Relaxed structures from a DFT study of a Si dangling bond (backed by two Ge and one O) near the interface of HfO2/SiO2 on Si0.75Ge0.25(001) strained to Si

They can include metastable forms and reference structures, such as a clean host or a free molecule. Learned potentials proposed many of the starting structures, and made any amorphous part.

A reaction's end (Ge22H7Hf33NO130Si100), relaxed in HSE06:
293
Lattice="10.8885 0 0 0 10.8885 0 1.0626 -0.3853 38.1647" pbc="T T T"
O 2.843 2.718 0.103
O 8.371 8.058 0.179
Si 9.486 9.237 0.227
Si 4.029 3.832 0.252
Si 1.944 6.988 0.332
Si 3.9 9.441 0.261
Si 1.565 1.74 0.354
Si 7.185 6.979 0.405
Si 7.49 1.804 0.523
Si 9.102 3.58 0.525
Si 0.219 8.101 1.545
Ge 5.526 8.223 1.547
Si 8.495 0.027 1.637
Ge 2.744 0.06 1.623
Si 5.65 2.748 1.642
Si 3.044 5.465 1.667
Ge 10.922 2.759 1.778
Ge 8.241 5.384 1.772
Ge 6.972 9.596 2.95
Si 4.259 1.361 2.972
Ge 1.528 4.192 3.028
Si 9.764 6.772 2.989
Si 1.472 9.491 3.021
Si 4.325 6.817 3.079
Si 9.74 1.275 3.177
Si 6.875 4.069 3.167
Si 5.587 0.022 4.381
Ge 2.9 2.722 4.386
Si 8.321 2.693 4.435
Si 2.897 8.178 4.377
Ge 8.354 8.152 4.35
Si 0.167 5.493 4.452
Si 5.611 5.477 4.514
Si 0.214 10.828 4.495
Si 1.554 1.35 5.82
Si 6.945 1.353 5.757
Si 4.224 4.109 5.792
Si 9.704 4.078 5.79
Si 1.54 6.841 5.759
Si 7.007 6.819 5.831
Si 4.26 9.533 5.777
Si 9.691 9.509 5.784
Ge 8.318 -0.006 7.149
Ge 5.582 2.713 7.14
Si 2.939 0.028 7.171
Si 11.067 2.719 7.169
Ge 2.871 5.473 7.173
Si 8.38 5.461 7.172
Ge 11.037 8.139 7.167
Si 5.627 8.182 7.174
Si 9.706 1.359 8.532
Ge 6.97 4.109 8.542
Ge 1.539 9.556 8.543
Si 4.265 1.363 8.585
Si 1.511 4.092 8.555
Si 4.287 6.81 8.55
Si 9.696 6.787 8.598
Si 6.975 9.523 8.57
Si 5.66 0.02 9.934
Si 11.007 -0.009 9.91
Si 2.92 2.783 9.9
Si 5.602 5.458 9.943
Si 8.334 8.173 9.941
Ge 8.329 2.69 9.951
Si 11.067 5.438 9.95
Ge 2.933 8.166 9.958
Si 1.524 1.385 11.126
Si 9.674 4.105 11.284
Si 1.533 6.796 11.327
Si 6.956 6.82 11.281
Si 9.668 9.533 11.349
Si 4.345 9.554 11.287
Si 6.972 1.332 11.397
Si 4.281 4.104 11.354
Ge 2.93 0.1 12.503
Ge 11.029 2.647 12.54
Si 2.955 5.527 12.698
Ge 8.304 5.468 12.686
Ge 5.658 8.181 12.744
Si 11.068 8.171 12.676
Si 8.311 -0.036 12.793
Si 5.631 2.722 12.757
Ge 1.54 4.063 13.875
Si 1.619 9.584 13.868
Si 4.261 1.32 14.07
Si 9.742 1.305 14.06
Si 9.715 6.84 14.069
Si 6.957 4.093 14.15
Si 4.216 6.9 14.183
Ge 7.012 9.51 14.344
Si 2.616 2.492 15.223
Si 10.887 5.199 15.216
Si 0.524 0.167 15.29
Si 8.681 2.957 15.307
Si 3.237 8.76 15.339
Si 5.823 5.747 15.444
Si 5.03 10.405 15.385
Si 8.232 7.821 15.625
O 1.542 1.368 15.722
O 9.783 4.091 15.773
O 7.043 6.74 15.879
H 0.757 5.803 16.33
O 8.147 2.192 16.649
O 3.041 3.288 16.571
O 11.176 10.241 16.698
H 5.266 -0.056 16.794
O 2.46 8.646 16.812
O 5.112 5.388 16.866
O 8.883 8.057 17.119
Si 1.264 9.359 17.667
Si 2.577 3.372 18.113
O 6.46 3.531 18.062
Si 7.849 2.708 18.151
O 1.058 3.974 18.229
O 10.031 5.907 18.166
Si 5.303 4.637 18.273
Si 9.78 7.494 18.356
O 11.208 8.248 18.365
O 9.214 3.467 18.63
O 2.659 1.898 18.74
O 3.814 4.206 18.78
Si 10.492 4.481 18.801
O 1.951 10.258 18.824
O 7.463 1.488 19.113
O 5.933 5.561 19.446
Si 2.05 0.746 19.673
O 9.011 7.741 19.79
O 11.436 1.251 20.046
O 6.657 10.068 20.131
Si 7.522 0.539 20.404
O 10.707 4.707 20.374
O 9.113 0.244 20.61
O 2.913 0.57 21.02
Si 6.373 5.18 20.959
Si 10.378 1.018 21.215
O 7.813 4.526 21.242
Si 9.191 7.977 21.385
Hf 5.992 8.788 21.453
O 5.269 4.157 21.594
O 6.369 6.651 21.661
O 7.058 1.205 21.791
O 3.24 5.757 21.83
O 10.352 8.934 21.776
Hf 9.702 4.451 21.985
O 4.149 8.224 22.042
O 10.024 2.402 22.058
O 9.31 6.564 22.229
O 7.844 8.548 22.2
O 2.846 3.144 22.329
O 1.553 7.702 22.312
Si 3.879 4.367 22.353
O 11.034 0.269 22.495
Si 3.012 7.186 22.532
O 5.41 10.251 22.735
Hf 3.131 1.03 22.928
O 11.27 4.796 23.307
Hf 0.695 9.231 23.29
O 2.592 9.956 23.443
Hf 7.571 6.626 23.484
Hf 6.574 0.84 23.681
O 4.885 1.928 23.732
O 1.581 1.812 23.876
O 3.834 4.597 24.007
O 6.464 5.001 23.985
Hf 10.432 1.536 24.11
O 8.848 4.857 24.105
O 8.401 1.975 24.162
O 3.344 7.207 24.204
O 5.875 7.599 24.206
Hf 1.838 3.823 24.331
Hf 4.44 9.188 24.286
O 11.457 7.823 24.821
Hf 10.42 6.026 24.884
O 8.723 7.432 24.94
O 10.639 10.606 24.895
Hf 5.037 5.91 25.149
O 6.219 10.146 25.051
O 3.711 0.321 25.23
Hf 7.493 3.6 25.173
O 11.003 3.056 25.417
O 1.372 5.477 25.611
O 6.57 1.669 25.684
Hf 4.534 2.178 25.864
O 2.711 2.999 26.047
O 5.58 3.999 26.093
Hf 2.152 7.308 26.167
O 3.707 8.765 26.185
O 6.697 6.259 26.487
O 3.75 6.018 26.666
O 8.609 9.758 26.679
O 9.786 5.99 26.762
Hf 6.826 -0.254 26.912
Hf 8.301 7.571 26.939
Hf 10.529 10.417 26.948
O 1.46 0.763 27.018
O 1.282 9.112 27.033
O 7.985 3.744 27.067
Hf 3.021 10.46 27.072
O 9.933 1.446 27.202
Hf 0.94 2.702 27.315
O 4.694 0.889 27.508
O 6.507 8.814 27.722
Hf 6.512 4.909 28.056
O 1.939 6.89 28.224
O 9.977 7.926 28.178
O 7.264 1.129 28.339
O 10.389 3.904 28.355
Hf 8.876 2.489 28.534
O 2.246 3.777 28.475
O 4.911 3.67 28.632
Hf 3.38 5.463 28.649
O 8.027 6.164 28.703
Hf 9.961 5.85 28.902
O 5.22 6.389 29.003
O 2.776 9.703 29.034
O 10.627 10.319 29.03
Hf 0.835 8.501 29.135
Hf 5.6 1.871 29.361
O 0.932 1.857 29.518
O 7.302 3.455 29.565
Hf 5.776 8.324 29.553
O 5.41 10.47 29.81
O 3.738 1.493 30.058
O 11.068 6.928 30.27
O 9.275 1.863 30.423
Hf 2.369 2.961 30.355
O 2.902 5.098 30.532
O 7.388 8.212 30.54
Hf 10.904 0.477 30.74
Hf 3.614 10.351 30.684
O 9.553 4.641 30.902
O 0.913 9.347 31.043
O 4.421 8.467 31.057
O 5.862 2.487 31.405
Hf 7.938 3.231 31.55
O 1.96 0.827 31.763
O 1.075 3.676 31.81
Si 10.596 4.485 32.113
Si 7.727 8.404 32.103
O 3.518 3.375 32.214
O 7.092 4.917 32.233
Hf 11.175 7.855 32.303
O 9.891 0.092 32.435
O 2.408 7.201 32.427
O 9.187 7.845 32.361
O 7.479 9.945 32.494
Hf 2.527 5.173 32.611
Si 4.837 2.59 32.673
O 7.824 1.701 32.789
O 11.255 5.798 32.767
O 6.525 7.585 32.923
O 3.234 9.826 32.864
O 4.262 1.112 33.045
Si 8.426 0.246 33.084
O 4.753 5.941 33.088
Hf 4.067 7.936 33.127
Si 2.757 0.459 33.154
O 9.792 3.572 33.22
Si 6.399 5.931 33.244
O 5.427 3.311 34.013
O 11.216 8.704 34.097
O 1.929 0.764 34.467
O 2.467 5.169 34.572
O 8.283 0.077 34.709
O 7.215 5.829 34.653
Si 10.014 3.425 34.877
O 3.466 7.558 34.988
O 11.527 2.867 35.229
O 8.812 2.512 35.407
O 9.67 4.898 35.419
O 9.305 7.429 35.383
O 3.493 2.507 35.498
Si 5.109 2.787 35.539
Si 10.796 8.109 35.527
Si 1.963 1.93 35.601
Si 8.518 6.034 35.613
Si 2.475 6.406 35.607
Si 7.831 1.261 35.708
O 6.214 1.573 35.655
O 11.865 6.957 35.873
H 5.732 9.321 36.212
H 8.032 8.922 36.428
O 5.43 3.756 36.811
O 10.825 9.159 36.794
H 5.635 -0.099 36.955
H 7.648 9.207 36.994
N 5.295 9.842 36.956
O 1.85 1.244 37.059
O 2.837 5.812 37.08
O 7.895 5.965 37.105
O 8.114 0.821 37.222
H 10.645 3.615 37.361
O 3.938 7.857 38.054
